Relaxed structures from a DFT study of Hf(NEtMe)4 adsorbed on bare Ge(100), with buckled dimers (p(2×2))

They can include metastable forms and reference structures, such as a clean host or a free molecule. Learned potentials proposed many of the starting structures, and made any amorphous part.

A slab (C12Ge112H64HfN4), relaxed in r2SCAN+rVV10 with the first 64 atoms held:
193
Lattice="15.9997 0 0 0 15.9997 0 0 0 34" pbc="T T F"
H 0.804 2.013 5
H 3.196 1.987 5
H 4.804 1.987 5
H 7.196 2.013 5
H 8.804 2.013 5
H 11.196 1.987 5
H 12.804 1.987 5
H 15.196 2.013 5
H 0.8 6.009 5.007
H 3.2 5.991 5.007
H 4.8 5.991 5.007
H 7.199 6.009 5.007
H 8.8 6.009 5.007
H 11.199 5.991 5.007
H 12.8 5.991 5.007
H 15.199 6.009 5.007
H 0.804 10.013 5
H 3.196 9.987 5
H 4.804 9.987 5
H 7.196 10.013 5
H 8.804 10.013 5
H 11.196 9.987 5
H 12.804 9.987 5
H 15.196 10.013 5
H 0.8 14.009 5.007
H 3.2 13.991 5.007
H 4.8 13.991 5.007
H 7.199 14.009 5.007
H 8.8 14.009 5.007
H 11.199 13.991 5.007
H 12.8 13.991 5.007
H 15.199 14.009 5.007
Ge 2 2 5.938
Ge 6 2 5.938
Ge 10 2 5.938
Ge 14 2 5.938
Ge 2 6 5.938
Ge 6 6 5.938
Ge 10 6 5.938
Ge 14 6 5.938
Ge 2 10 5.938
Ge 6 10 5.938
Ge 10 10 5.938
Ge 14 10 5.938
Ge 2 14 5.938
Ge 6 14 5.938
Ge 10 14 5.938
Ge 14 14 5.938
Ge 2 0 7.353
Ge 6 0 7.353
Ge 10 0 7.353
Ge 14 0 7.353
Ge 2 4 7.353
Ge 6 4 7.353
Ge 10 4 7.353
Ge 14 4 7.353
Ge 2 8 7.353
Ge 6 8 7.353
Ge 10 8 7.353
Ge 14 8 7.353
Ge 2 12 7.353
Ge 6 12 7.353
Ge 10 12 7.353
Ge 14 12 7.353
Ge 7.99 0.02 8.752
Ge 15.997 0.004 8.766
Ge 4.004 0.058 8.77
Ge 12.007 0.059 8.755
Ge 7.996 3.937 8.761
Ge 15.997 3.929 8.766
Ge 4.002 3.982 8.77
Ge 12.002 3.986 8.761
Ge -0.001 8.017 8.769
Ge 7.996 8.012 8.757
Ge 4.002 8.073 8.764
Ge 12.006 8.06 8.756
Ge 7.993 11.945 8.756
Ge 15.997 11.943 8.768
Ge 4.003 12.001 8.767
Ge 12.01 11.984 8.752
Ge 0 5.964 10.083
Ge 3.998 6.037 10.078
Ge 7.998 5.97 10.079
Ge 12.001 6.032 10.079
Ge 4.023 14.034 10.112
Ge 7.973 13.983 10.064
Ge 12.027 14.024 10.062
Ge 15.984 13.97 10.104
Ge 8 9.97 10.249
Ge 4.006 2.021 10.285
Ge 7.983 1.972 10.263
Ge 11.995 2.026 10.259
Ge 15.989 1.957 10.275
Ge -0.001 9.977 10.278
Ge 4.009 10.046 10.271
Ge 12.023 10.024 10.25
Ge 10 14.006 11.352
Ge 2 6.001 11.473
Ge 5.997 6.013 11.467
Ge 10 6.008 11.468
Ge 13.998 5.992 11.474
Ge 2.002 14 11.46
Ge 6.015 14.044 11.523
Ge 13.993 13.96 11.509
Ge 1.993 1.996 11.73
Ge 9.989 2.001 11.701
Ge 13.982 1.98 11.741
Ge 2.008 10.008 11.73
Ge 6.016 10.025 11.734
Ge 10.013 9.987 11.672
Ge 6.003 1.981 11.765
Ge 14.003 10.014 11.751
Ge 9.923 12.119 12.867
Ge 10.086 15.86 12.921
Ge 1.865 4.084 13.068
Ge 6.118 4.097 13.057
Ge 9.855 4.088 13.051
Ge 14.121 4.075 13.068
Ge 2.126 7.919 13.066
Ge 5.862 7.933 13.058
Ge 10.134 7.931 13.055
Ge 13.869 7.912 13.064
Ge 1.903 12.101 13.058
Ge 6.159 12.107 13.1
Ge 14.094 12.095 13.119
Ge 2.109 15.903 13.056
Ge 5.924 15.899 13.148
Ge 13.862 15.887 13.096
Ge 11.987 4.969 13.849
Ge 7.996 7.049 13.831
Ge 3.991 4.991 13.854
Ge 15.997 7.014 13.854
Ge 4.025 13.014 13.885
Ge 15.994 14.983 13.879
Ge 11.915 12.842 14.073
Ge 8.092 15.131 14.141
Ge 8.16 12.639 14.494
Ge 11.892 15.318 14.511
Ge 15.993 4.623 14.677
Ge 7.986 4.671 14.651
Ge 3.997 7.384 14.676
Ge 11.996 7.357 14.667
Ge 0.033 12.598 14.668
Ge 3.97 15.401 14.672
H 9.79 1.742 14.929
H 10.12 10.906 15.602
H 11.783 10.292 15.732
H 7.537 1.442 15.913
C 9.668 1.697 16.012
N 11.575 12.388 16.016
C 11.061 11.008 16.144
N 8.35 15.507 16.119
H 13.558 11.701 16.192
C 8.401 0.975 16.408
H 10.552 1.22 16.431
H 9.61 2.725 16.374
H 13.358 13.426 16.419
H 6.928 13.977 16.546
H 6.243 15.61 16.45
C 12.916 12.455 16.666
Hf 10.119 14.063 16.723
C 7.11 15.027 16.781
H 8.126 11.794 17.023
H 10.879 10.758 17.19
H 12.997 15.3 17.232
H 8.234 1.099 17.483
H 12.405 0.899 17.612
H 7.202 15.131 17.866
N 11.054 15.334 17.979
C 12.42 15.856 17.971
C 8.384 11.865 18.082
C 12.925 12.247 18.169
N 9.348 12.962 18.258
H 8.875 10.917 18.351
H 12.586 11.249 18.448
H 13.948 12.362 18.533
H 6.41 11.205 18.619
H 6.612 12.956 18.715
H 12.299 12.979 18.677
H 10.224 1.104 18.781
C 7.103 11.999 18.9
H 9.194 15.665 18.918
C 10.226 0.02 18.963
H 14.178 0.096 19.18
C 13.135 15.807 19.317
C 9.773 13.002 19.653
H 13.117 14.802 19.743
H 10.631 13.654 19.782
H 12.7 0.495 20.042
H 7.285 11.912 19.971
H 10.056 11.996 19.991
H 10.573 15.855 19.988
H 8.976 13.356 20.317

A slab (C12Ge112H64HfN4), relaxed in r2SCAN+rVV10 with the first 64 atoms held:
193
Lattice="15.9997 0 0 0 15.9997 0 0 0 34" pbc="T T F"
H 0.804 2.013 5
H 3.196 1.987 5
H 4.804 1.987 5
H 7.196 2.013 5
H 8.804 2.013 5
H 11.196 1.987 5
H 12.804 1.987 5
H 15.196 2.013 5
H 0.8 6.009 5.007
H 3.2 5.991 5.007
H 4.8 5.991 5.007
H 7.199 6.009 5.007
H 8.8 6.009 5.007
H 11.199 5.991 5.007
H 12.8 5.991 5.007
H 15.199 6.009 5.007
H 0.804 10.013 5
H 3.196 9.987 5
H 4.804 9.987 5
H 7.196 10.013 5
H 8.804 10.013 5
H 11.196 9.987 5
H 12.804 9.987 5
H 15.196 10.013 5
H 0.8 14.009 5.007
H 3.2 13.991 5.007
H 4.8 13.991 5.007
H 7.199 14.009 5.007
H 8.8 14.009 5.007
H 11.199 13.991 5.007
H 12.8 13.991 5.007
H 15.199 14.009 5.007
Ge 2 2 5.938
Ge 6 2 5.938
Ge 10 2 5.938
Ge 14 2 5.938
Ge 2 6 5.938
Ge 6 6 5.938
Ge 10 6 5.938
Ge 14 6 5.938
Ge 2 10 5.938
Ge 6 10 5.938
Ge 10 10 5.938
Ge 14 10 5.938
Ge 2 14 5.938
Ge 6 14 5.938
Ge 10 14 5.938
Ge 14 14 5.938
Ge 2 0 7.353
Ge 6 0 7.353
Ge 10 0 7.353
Ge 14 0 7.353
Ge 2 4 7.353
Ge 6 4 7.353
Ge 10 4 7.353
Ge 14 4 7.353
Ge 2 8 7.353
Ge 6 8 7.353
Ge 10 8 7.353
Ge 14 8 7.353
Ge 2 12 7.353
Ge 6 12 7.353
Ge 10 12 7.353
Ge 14 12 7.353
Ge 7.989 0.023 8.753
Ge 15.998 0.001 8.768
Ge 4.003 0.06 8.768
Ge 12.007 0.069 8.754
Ge 7.996 3.935 8.765
Ge 15.997 3.927 8.767
Ge 4.002 3.975 8.771
Ge 12 3.983 8.767
Ge 7.998 8.011 8.76
Ge 15.997 8.017 8.771
Ge 3.999 8.06 8.756
Ge 12.008 8.056 8.752
Ge 15.996 11.942 8.771
Ge 3.999 11.996 8.758
Ge 7.997 11.952 8.76
Ge 12.009 11.99 8.75
Ge -0.001 5.963 10.083
Ge 3.998 6.029 10.078
Ge 8 5.968 10.085
Ge 12 6.032 10.081
Ge 4.013 14.028 10.094
Ge 7.981 13.992 10.072
Ge 12.027 14.035 10.056
Ge 15.982 13.967 10.112
Ge 3.992 10.033 10.245
Ge 8.008 9.974 10.248
Ge 12.031 10.024 10.236
Ge 4.011 2.018 10.293
Ge 7.984 1.97 10.271
Ge 11.988 2.026 10.276
Ge 15.991 1.954 10.275
Ge 15.991 9.977 10.284
Ge 10.012 14.064 11.363
Ge 2.001 5.997 11.472
Ge 5.995 6.003 11.471
Ge 10.002 6.008 11.477
Ge 13.998 5.99 11.474
Ge 2.006 14.002 11.462
Ge 5.999 14.037 11.497
Ge 13.985 13.966 11.51
Ge 1.995 1.99 11.735
Ge 9.977 1.991 11.729
Ge 13.987 1.969 11.743
Ge 2.006 10 11.722
Ge 5.993 9.996 11.69
Ge 10.036 9.998 11.662
Ge 6.008 1.971 11.781
Ge 13.992 10.017 11.759
Ge 9.976 12.151 12.828
Ge 5.852 7.936 13.043
Ge 1.888 12.09 13.049
Ge 6.089 12.067 13.03
Ge 10.094 15.874 12.999
Ge 1.872 4.082 13.069
Ge 6.131 4.097 13.076
Ge 9.854 4.086 13.066
Ge 14.133 4.066 13.062
Ge 2.129 7.915 13.063
Ge 10.157 7.946 13.05
Ge 13.869 7.908 13.068
Ge 14.073 12.109 13.124
Ge 2.108 15.897 13.068
Ge 5.916 15.868 13.144
Ge 13.84 15.882 13.104
Ge 11.997 4.948 13.837
Ge 8.004 7.1 13.8
Ge 3.999 4.99 13.859
Ge 0 7.012 13.853
Ge 3.997 13.001 13.892
Ge 15.982 14.982 13.867
Ge 11.923 12.898 14.144
Ge 8.064 15.048 14.118
Ge 8.1 12.569 14.341
Ge 11.904 15.398 14.64
Ge -0.001 4.621 14.676
Ge 7.997 4.75 14.65
Ge 12.001 7.324 14.669
Ge 4.001 7.388 14.675
Ge 0.025 12.595 14.657
Ge 3.973 15.391 14.687
H 8.059 1.753 15.026
H 11.826 10.179 15.029
H 10.121 10.655 15.164
H 7.862 9.932 15.746
C 11.085 10.674 15.669
N 11.518 12.066 15.96
C 7.982 1.637 16.111
N 8.349 15.135 16.109
H 13.466 11.305 16.165
H 9.843 0.593 16.28
H 13.693 13.835 16.347
H 6.642 13.896 16.336
H 6.923 1.559 16.366
C 8.805 0.461 16.596
H 8.36 2.555 16.562
H 11.008 10.099 16.593
H 6.46 9.422 16.693
Hf 9.692 13.288 16.684
H 6.349 15.583 16.732
C 7.478 9.811 16.763
C 12.771 11.912 16.761
C 7.087 14.78 16.796
H 6.84 11.845 16.934
C 13.45 13.188 17.192
H 8.086 9.064 17.276
C 7.479 11.155 17.487
H 11.622 15.508 17.489
H 12.52 11.315 17.645
N 8.805 11.753 17.634
H 8.799 0.428 17.689
H 14.389 12.934 17.686
H 12.836 13.747 17.892
H 7.278 14.571 17.856
H 9.784 10.002 18.337
N 10.193 14.253 18.419
H 7.034 11.036 18.486
C 11.143 15.361 18.46
C 9.598 11.041 18.629
H 10.669 0.31 18.731
H 10.567 11.524 18.775
H 11.93 15.168 19.203
H 9.09 11.021 19.602
H 8.921 13.194 19.678
C 9.646 14.002 19.755
H 8.164 15.596 19.793
H 10.456 13.653 20.416
C 8.964 15.195 20.419
H 9.658 0.005 20.643
H 8.519 14.875 21.363

A slab (C12Ge112H64HfN4), relaxed in r2SCAN+rVV10 with the first 64 atoms held:
193
Lattice="15.9997 0 0 0 15.9997 0 0 0 34" pbc="T T F"
H 0.804 2.013 5
H 3.196 1.987 5
H 4.804 1.987 5
H 7.196 2.013 5
H 8.804 2.013 5
H 11.196 1.987 5
H 12.804 1.987 5
H 15.196 2.013 5
H 0.8 6.009 5.007
H 3.2 5.991 5.007
H 4.8 5.991 5.007
H 7.199 6.009 5.007
H 8.8 6.009 5.007
H 11.199 5.991 5.007
H 12.8 5.991 5.007
H 15.199 6.009 5.007
H 0.804 10.013 5
H 3.196 9.987 5
H 4.804 9.987 5
H 7.196 10.013 5
H 8.804 10.013 5
H 11.196 9.987 5
H 12.804 9.987 5
H 15.196 10.013 5
H 0.8 14.009 5.007
H 3.2 13.991 5.007
H 4.8 13.991 5.007
H 7.199 14.009 5.007
H 8.8 14.009 5.007
H 11.199 13.991 5.007
H 12.8 13.991 5.007
H 15.199 14.009 5.007
Ge 2 2 5.938
Ge 6 2 5.938
Ge 10 2 5.938
Ge 14 2 5.938
Ge 2 6 5.938
Ge 6 6 5.938
Ge 10 6 5.938
Ge 14 6 5.938
Ge 2 10 5.938
Ge 6 10 5.938
Ge 10 10 5.938
Ge 14 10 5.938
Ge 2 14 5.938
Ge 6 14 5.938
Ge 10 14 5.938
Ge 14 14 5.938
Ge 2 0 7.353
Ge 6 0 7.353
Ge 10 0 7.353
Ge 14 0 7.353
Ge 2 4 7.353
Ge 6 4 7.353
Ge 10 4 7.353
Ge 14 4 7.353
Ge 2 8 7.353
Ge 6 8 7.353
Ge 10 8 7.353
Ge 14 8 7.353
Ge 2 12 7.353
Ge 6 12 7.353
Ge 10 12 7.353
Ge 14 12 7.353
Ge 0.002 0.008 8.763
Ge 7.997 0.008 8.755
Ge 12.004 0.045 8.763
Ge 3.998 0.054 8.767
Ge -0.001 3.936 8.765
Ge 7.999 3.939 8.756
Ge 3.999 3.98 8.767
Ge 12.004 3.984 8.768
Ge -0.001 8.027 8.765
Ge 8 8.018 8.764
Ge 4.001 8.068 8.758
Ge 11.998 8.071 8.759
Ge 7.997 11.933 8.756
Ge 4.005 11.988 8.755
Ge 12.004 11.989 8.762
Ge 15.995 11.953 8.77
Ge 0.001 5.974 10.076
Ge 4.003 6.034 10.074
Ge 8 5.967 10.08
Ge 11.999 6.036 10.077
Ge 3.999 14.019 10.088
Ge 8.002 13.966 10.07
Ge 12.03 14.025 10.1
Ge 15.986 13.983 10.106
Ge 7.993 1.97 10.249
Ge 0.007 1.966 10.269
Ge 3.991 2.021 10.277
Ge 12.015 2.012 10.266
Ge 4 10.036 10.26
Ge 8.007 9.972 10.273
Ge 11.992 10.031 10.265
Ge 15.983 9.984 10.273
Ge 10.003 13.906 11.421
Ge 2.004 6.012 11.461
Ge 6 5.997 11.469
Ge 10 5.998 11.471
Ge 14 6.021 11.467
Ge 2.004 13.99 11.463
Ge 6.009 13.979 11.462
Ge 14.007 13.952 11.517
Ge 6.004 1.995 11.724
Ge 10 2.006 11.695
Ge 14.012 1.995 11.748
Ge 2 10.03 11.712
Ge 5.999 10.003 11.721
Ge 9.996 10.032 11.74
Ge 13.981 10.062 11.732
Ge 1.992 1.978 11.752
Ge 9.999 15.86 12.934
Ge 2.149 7.945 13.038
Ge 13.848 7.96 13.038
Ge 2.111 15.845 13.04
Ge 1.878 4.1 13.055
Ge 6.132 4.08 13.065
Ge 9.877 4.078 13.066
Ge 14.139 4.11 13.064
Ge 5.876 7.915 13.059
Ge 10.126 7.926 13.053
Ge 1.819 12.093 13.078
Ge 6.113 12.08 13.072
Ge 10.002 12.115 13.079
Ge 13.961 12.115 13.11
Ge 5.865 15.903 13.05
Ge 14.026 15.876 13.095
Ge 15.996 7.108 13.798
Ge 3.972 12.976 13.838
Ge 7.945 14.915 13.841
Ge 4.007 4.991 13.851
Ge 12.002 4.998 13.853
Ge 8.006 7.017 13.852
Ge 0.077 15.014 14.231
Ge 11.963 14.965 14.156
Ge 0.019 4.756 14.631
Ge 11.957 12.449 14.595
Ge 8.041 12.548 14.625
Ge 4.006 15.367 14.632
Ge 8.002 4.62 14.673
Ge 4 7.384 14.666
Ge 11.999 7.387 14.663
Ge 15.902 12.47 14.676
H 12.176 1.818 14.874
H 15.489 1.864 14.85
H 1.229 1.643 15.024
H 10.484 1.43 15.183
C 0.269 1.534 15.542
C 11.492 1.392 15.614
N 0.056 0.13 15.95
N 11.868 15.995 15.92
H 13.876 2.852 16.084
H 9.861 15.449 16.215
H 0.276 2.189 16.416
H 1.901 13.905 16.373
H 11.509 2.014 16.51
H 2.039 0.309 16.626
H 13.187 13.426 16.686
Hf 13.977 15.95 16.712
H 11.033 14.297 16.825
C 10.813 15.366 16.759
C 1.114 15.827 16.965
C 13.88 2.93 17.174
C 1.4 14.368 17.225
H 14.758 3.529 17.434
H 0.498 13.794 17.431
H 12.984 3.495 17.462
H 14.444 12.589 17.557
C 13.623 13.307 17.699
N 13.887 1.617 17.813
H 0.819 0.338 17.893
H 10.374 1.021 18.11
H 12.112 11.845 18.116
H 2.072 14.288 18.082
N 14.163 14.594 18.137
C 10.659 15.968 18.145
C 12.556 12.713 18.605
H 9.872 15.432 18.68
H 11.579 15.877 18.726
H 11.763 13.433 18.814
C 13.701 1.723 19.26
C 14.823 14.545 19.425
H 12.789 2.307 19.451
H 15.501 13.685 19.477
H 12.982 12.388 19.556
H 15.413 15.448 19.591
H 13.52 0.727 19.664
H 15.033 3.397 19.675
H 15.798 1.811 19.801
C 14.875 2.365 19.988
H 14.105 14.452 20.248
H 14.692 2.37 21.064

A slab (Ge112H32), relaxed in r2SCAN+rVV10 with the first 64 atoms held:
144
Lattice="15.9997 0 0 0 15.9997 0 0 0 27" pbc="T T F"
H 0.804 2.013 5
H 3.196 1.987 5
H 4.804 1.987 5
H 7.196 2.013 5
H 8.804 2.013 5
H 11.196 1.987 5
H 12.804 1.987 5
H 15.196 2.013 5
H 0.8 6.009 5.007
H 3.2 5.991 5.007
H 4.8 5.991 5.007
H 7.199 6.009 5.007
H 8.8 6.009 5.007
H 11.199 5.991 5.007
H 12.8 5.991 5.007
H 15.199 6.009 5.007
H 0.804 10.013 5
H 3.196 9.987 5
H 4.804 9.987 5
H 7.196 10.013 5
H 8.804 10.013 5
H 11.196 9.987 5
H 12.804 9.987 5
H 15.196 10.013 5
H 0.8 14.009 5.007
H 3.2 13.991 5.007
H 4.8 13.991 5.007
H 7.199 14.009 5.007
H 8.8 14.009 5.007
H 11.199 13.991 5.007
H 12.8 13.991 5.007
H 15.199 14.009 5.007
Ge 2 2 5.938
Ge 6 2 5.938
Ge 10 2 5.938
Ge 14 2 5.938
Ge 2 6 5.938
Ge 6 6 5.938
Ge 10 6 5.938
Ge 14 6 5.938
Ge 2 10 5.938
Ge 6 10 5.938
Ge 10 10 5.938
Ge 14 10 5.938
Ge 2 14 5.938
Ge 6 14 5.938
Ge 10 14 5.938
Ge 14 14 5.938
Ge 2 0 7.353
Ge 6 0 7.353
Ge 10 0 7.353
Ge 14 0 7.353
Ge 2 4 7.353
Ge 6 4 7.353
Ge 10 4 7.353
Ge 14 4 7.353
Ge 2 8 7.353
Ge 6 8 7.353
Ge 10 8 7.353
Ge 14 8 7.353
Ge 2 12 7.353
Ge 6 12 7.353
Ge 10 12 7.353
Ge 14 12 7.353
Ge -0.001 0.011 8.763
Ge 7.999 0.01 8.763
Ge 4.001 0.067 8.762
Ge 12 0.067 8.762
Ge 0 3.933 8.762
Ge 8 3.933 8.762
Ge 4 3.989 8.763
Ge 12 3.99 8.763
Ge 0 8.01 8.763
Ge 8 8.01 8.763
Ge 4 8.067 8.762
Ge 12 8.067 8.762
Ge -0.001 11.932 8.762
Ge 8 11.932 8.762
Ge 4 11.989 8.763
Ge 12.001 11.989 8.764
Ge 0.002 5.964 10.083
Ge 4.001 6.035 10.081
Ge 8 5.964 10.082
Ge 12.001 6.036 10.082
Ge 3.999 14.034 10.082
Ge 7.998 13.963 10.082
Ge 11.999 14.035 10.082
Ge 15.997 13.965 10.081
Ge 0 1.967 10.268
Ge 4 2.033 10.27
Ge 7.999 1.967 10.268
Ge 11.999 2.033 10.269
Ge 0.001 9.966 10.269
Ge 4 10.032 10.269
Ge 8.001 9.966 10.269
Ge 12.001 10.032 10.269
Ge 2.002 6 11.473
Ge 6 6 11.471
Ge 10.001 6 11.472
Ge 14.001 5.999 11.471
Ge 1.997 13.999 11.466
Ge 5.999 13.999 11.476
Ge 9.998 13.999 11.468
Ge 13.999 13.998 11.476
Ge 2 1.999 11.729
Ge 5.999 2.001 11.731
Ge 9.998 1.998 11.73
Ge 13.999 1.999 11.73
Ge 2 10 11.73
Ge 6.001 9.999 11.73
Ge 10.002 10.001 11.73
Ge 14.001 9.999 11.731
Ge 1.869 4.085 13.068
Ge 6.128 4.088 13.067
Ge 9.868 4.086 13.067
Ge 14.128 4.087 13.066
Ge 2.13 7.913 13.068
Ge 5.87 7.912 13.067
Ge 10.13 7.913 13.067
Ge 13.87 7.911 13.067
Ge 1.879 12.091 13.06
Ge 6.14 12.083 13.071
Ge 9.879 12.089 13.064
Ge 14.139 12.084 13.072
Ge 2.123 15.909 13.061
Ge 5.863 15.914 13.07
Ge 10.123 15.91 13.063
Ge 13.863 15.914 13.07
Ge 4.011 12.986 13.848
Ge 15.993 15.013 13.85
Ge 3.997 4.985 13.853
Ge 11.998 4.986 13.852
Ge 0 7.012 13.852
Ge 8 7.013 13.852
Ge 12.011 12.987 13.854
Ge 7.992 15.012 13.856
Ge 7.998 4.623 14.682
Ge 15.998 4.622 14.681
Ge 4 7.376 14.682
Ge 12 7.377 14.682
Ge 0.011 12.624 14.682
Ge 8.01 12.622 14.683
Ge 3.992 15.373 14.68
Ge 11.991 15.375 14.681

The free adsorbate (C12H32HfN4), relaxed in r2SCAN+rVV10:
49
C12H32HfN4
Hf -0.214 0.161 -0.073
C 1.922 -3.158 -0.608
C 2.045 -1.637 -0.62
N 0.963 -0.943 -1.303
C 0.928 -1.169 -2.73
H 0.977 -3.457 -0.151
H 1.958 -3.569 -1.618
H 2.739 -3.607 -0.04
H 3.012 -1.351 -1.066
H 2.082 -1.283 0.422
H 0.157 -0.544 -3.184
H 1.891 -0.915 -3.199
H 0.702 -2.21 -2.995
C 3.268 1.913 1.638
C 2.329 2.003 0.437
N 0.965 1.608 0.722
C 0.254 2.517 1.6
H 3.28 0.896 2.036
H 2.962 2.587 2.439
H 4.286 2.183 1.35
H 2.345 3.034 0.044
H 2.706 1.359 -0.363
H 0.642 2.521 2.627
H -0.806 2.234 1.669
H 0.284 3.554 1.229
C -0.36 2.715 -2.203
C -1.713 2.027 -2.138
N -1.733 0.888 -1.24
C -3.033 0.244 -1.26
H 0.426 2.011 -2.493
H -0.085 3.144 -1.239
H -0.377 3.517 -2.942
H -2.481 2.76 -1.842
H -1.997 1.693 -3.15
H -3.048 -0.632 -0.609
H -3.301 -0.089 -2.274
H -3.832 0.919 -0.918
C -2.971 -2.408 1.714
C -1.563 -2.278 1.137
N -0.895 -1.026 1.451
C -0.607 -0.875 2.863
H -3.442 -3.332 1.374
H -3.596 -1.567 1.407
H -2.951 -2.429 2.804
H -1.612 -2.383 0.044
H -0.956 -3.129 1.492
H -0.06 -1.747 3.256
H -1.511 -0.757 3.475
H 0.017 0.005 3.03
